Relaxed structures: In0.4375Ga0.5625As/In0.1875Al0.8125As0.75Sb0.25 on In0.5Al0.5As(001)

Each layer is strained to the substrate's lattice, and an alloy is one quasirandom cell.

Bulk In0.1875Al0.8125As0.75Sb0.25, strained in its (001) plane (13 Al, 12 As, 3 In and 4 Sb atoms), relaxed in r2SCAN+rVV10:
32
Lattice="8.3099 0 0 0 8.3099 0 0 0 11.6884" pbc="T T T"
Al 0.097 8.263 0.633
Al 0.008 4.217 0.714
Al 4.146 4.205 0.731
Al 4.055 8.273 0.652
As 2.065 4.269 2.077
As 6.246 4.287 2.098
As 2.063 8.189 2.082
Sb 6.243 8.206 2.114
In 2.005 2.077 3.507
Al 2.067 6.22 3.591
In 6.331 2.178 3.651
Al 6.238 6.141 3.722
As 4.113 6.209 5.046
As 0.038 6.21 5.06
As 0.072 2.085 5.259
Sb 4.11 2.082 5.253
Al 0.101 4.199 6.534
Al 0.086 8.254 6.517
Al 4.052 4.306 6.615
Al 4.066 8.144 6.595
As 2.054 4.286 8.008
As 2.055 8.179 8.006
Sb 6.249 4.177 8.081
Sb 6.248 8.287 8.083
In 2.078 2.093 9.468
Al 2.058 6.219 9.501
Al 6.228 2.078 9.683
Al 6.245 6.232 9.691
As 0.052 6.218 10.949
As 4.1 6.219 10.946
As 4.187 2.098 11.076
As 8.274 2.099 11.073

A superlattice of the two layers (19 Al, 42 As, 14 Ga, 15 In and 6 Sb atoms), relaxed in r2SCAN:
96
Lattice="8.3099 0 0 0 8.3099 0 0 0 34.949" pbc="T T T"
In 0.006 4.217 0.748
In 8.284 8.233 0.705
Ga 4.146 4.295 0.803
Ga 4.17 8.15 0.809
As 6.138 4.194 2.244
As 2.168 4.282 2.222
As 2.143 8.173 2.205
As 6.159 8.263 2.275
In 2.123 2.077 3.639
Ga 6.173 2.093 3.608
Ga 2.109 6.224 3.684
Ga 6.204 6.212 3.667
As 8.191 2.17 5.027
As 8.305 6.152 4.985
As 4.164 6.235 5.077
As 4.266 2.071 5.157
Ga 4.186 4.183 6.471
Ga 8.264 4.184 6.461
Ga 4.198 8.279 6.482
In 8.271 8.297 6.492
As 2.083 4.151 7.777
As 2.192 0.009 7.871
As 6.211 4.257 7.897
As 6.119 8.215 7.99
In 2.153 2.107 9.416
In 6.175 2.103 9.418
In 2.139 6.209 9.405
Ga 6.175 6.217 9.404
As 8.203 6.236 10.764
As 0.008 2.076 10.88
As 4.27 6.214 10.982
As 4.167 2.092 11.098
Ga 4.208 4.183 12.423
In 8.259 4.191 12.379
Ga 4.199 8.279 12.408
In 8.275 8.275 12.39
As 2.167 4.264 13.77
As 2.176 8.212 13.808
As 6.141 0.013 13.933
As 6.145 4.146 13.942
Ga 2.128 6.214 15.231
In 2.108 2.108 15.251
Ga 6.186 2.079 15.343
Ga 6.187 6.237 15.277
As 0.017 6.221 16.56
As 8.237 2.1 16.741
As 4.141 6.221 16.682
As 4.213 2.104 16.827
Al 0.07 8.25 17.965
Al 4.171 4.21 18.139
Al 8.291 4.231 18.05
Al 4.076 8.274 18.058
As 2.047 4.277 19.42
As 2.042 8.183 19.426
As 6.262 4.295 19.492
Sb 6.26 8.2 19.507
In 2 2.077 20.852
Al 2.057 6.22 20.95
In 6.344 2.179 21.032
Al 6.247 6.14 21.111
As 0.045 6.21 22.438
As 4.107 6.207 22.411
As 0.087 2.085 22.628
Sb 4.104 2.081 22.608
Al 0.104 4.196 23.903
Al 0.089 8.257 23.885
Al 4.048 4.303 23.979
Al 4.064 8.144 23.959
Sb 6.251 4.173 25.446
As 2.053 4.286 25.373
As 2.055 8.18 25.369
Sb 6.251 8.287 25.447
In 2.075 2.092 26.826
Al 2.055 6.22 26.861
Al 6.236 2.076 27.052
Al 6.253 6.231 27.055
As 0.06 6.217 28.327
As 4.097 6.217 28.29
As 4.183 2.096 28.424
As 8.282 2.096 28.45
Al 0.105 8.26 29.71
Al 4.045 8.27 29.679
Al 0.019 4.214 29.786
Al 4.137 4.203 29.756
As 6.22 4.289 31.117
Sb 6.217 8.201 31.142
As 2.092 4.263 31.153
As 2.088 8.186 31.155
In 2.055 2.07 32.597
In 6.276 2.18 32.662
Al 6.198 6.134 32.742
Al 2.113 6.217 32.675
As 0.008 6.202 33.99
As 0.028 2.089 34.21
As 4.152 6.21 34.181
Sb 4.144 2.075 34.39
